Relaxed structures from a DFT study of anatase TiO2 with 2 Ga for Ti and 1 O vacancy in 16 formula units; lowest arrangement found, stress-free

They can include metastable forms, forms that only their symmetry keeps from distorting, and reference structures, such as a clean host or a free molecule. Many lattices were held, and may come from another functional. Learned potentials proposed many of the starting structures, and made any amorphous part.

A crystal, started in the anatase structure (Ga2Ti14O31), relaxed in PBEsol with the lattice free:
{"group": "P2/m", "cell": {"a": 7.622, "b": 7.457, "c": 9.733, "beta": 90.58}, "sites": [["Ga", "2m", 0.093, 0, 0.134], ["O", "1d", 0.5, 0, 0], ["O", "2m", 0.1091, 0, 0.3353], ["O", "2m", 0.1401, 0, 0.937], ["O", "2m", 0.3751, 0, 0.6602], ["O", "2n", 0.122, 0.5, 0.3273], ["O", "2n", 0.1245, 0.5, 0.9192], ["O", "2n", 0.3775, 0.5, 0.0787], ["O", "2n", 0.3823, 0.5, 0.6642], ["O", "4o", 0.1262, 0.2564, 0.5797], ["O", "4o", 0.1343, 0.2479, 0.1694], ["O", "4o", 0.3707, 0.2529, 0.8232], ["O", "4o", 0.3733, 0.2495, 0.4179], ["Ti", "2m", 0.3517, 0, 0.8578], ["Ti", "2n", 0.1273, 0.5, 0.1214], ["Ti", "2n", 0.3748, 0.5, 0.876], ["Ti", "4o", 0.1235, 0.2517, 0.3767], ["Ti", "4o", 0.3749, 0.2543, 0.6181]]}

A crystal, started in the anatase structure (Ga2Ti14O31), relaxed in r2SCAN+rVV10 with the lattice free:
{"group": "P2/m", "cell": {"a": 7.619, "b": 7.468, "c": 9.708, "beta": 90.54}, "sites": [["Ga", "2m", 0.0939, 0, 0.1335], ["O", "1d", 0.5, 0, 0], ["O", "2m", 0.1082, 0, 0.3354], ["O", "2m", 0.1392, 0, 0.9362], ["O", "2m", 0.3735, 0, 0.6596], ["O", "2n", 0.1228, 0.5, 0.3272], ["O", "2n", 0.1243, 0.5, 0.9183], ["O", "2n", 0.3773, 0.5, 0.079], ["O", "2n", 0.3828, 0.5, 0.6635], ["O", "4o", 0.126, 0.2573, 0.58], ["O", "4o", 0.1351, 0.247, 0.1682], ["O", "4o", 0.3709, 0.2528, 0.8236], ["O", "4o", 0.3733, 0.2487, 0.4175], ["Ti", "2m", 0.3514, 0, 0.8578], ["Ti", "2n", 0.1276, 0.5, 0.1218], ["Ti", "2n", 0.3746, 0.5, 0.8757], ["Ti", "4o", 0.1236, 0.2513, 0.3759], ["Ti", "4o", 0.3746, 0.2543, 0.6183]]}

A crystal, started in the anatase structure (Ga2Ti14O31), relaxed in LDA with the lattice free:
{"group": "P2/m", "cell": {"a": 7.555, "b": 7.401, "c": 9.652, "beta": 90.64}, "sites": [["Ga", "2m", 0.0944, 0, 0.1334], ["O", "1d", 0.5, 0, 0], ["O", "2m", 0.108, 0, 0.3353], ["O", "2m", 0.1393, 0, 0.9365], ["O", "2m", 0.3754, 0, 0.6593], ["O", "2n", 0.1212, 0.5, 0.3269], ["O", "2n", 0.1244, 0.5, 0.9187], ["O", "2n", 0.3776, 0.5, 0.0791], ["O", "2n", 0.3829, 0.5, 0.6644], ["O", "4o", 0.1262, 0.2567, 0.5798], ["O", "4o", 0.1355, 0.2474, 0.1688], ["O", "4o", 0.3704, 0.2527, 0.8233], ["O", "4o", 0.3732, 0.2496, 0.4175], ["Ti", "2m", 0.3514, 0, 0.8573], ["Ti", "2n", 0.1278, 0.5, 0.1214], ["Ti", "2n", 0.3746, 0.5, 0.8757], ["Ti", "4o", 0.1231, 0.2516, 0.3764], ["Ti", "4o", 0.3753, 0.2542, 0.6182]]}
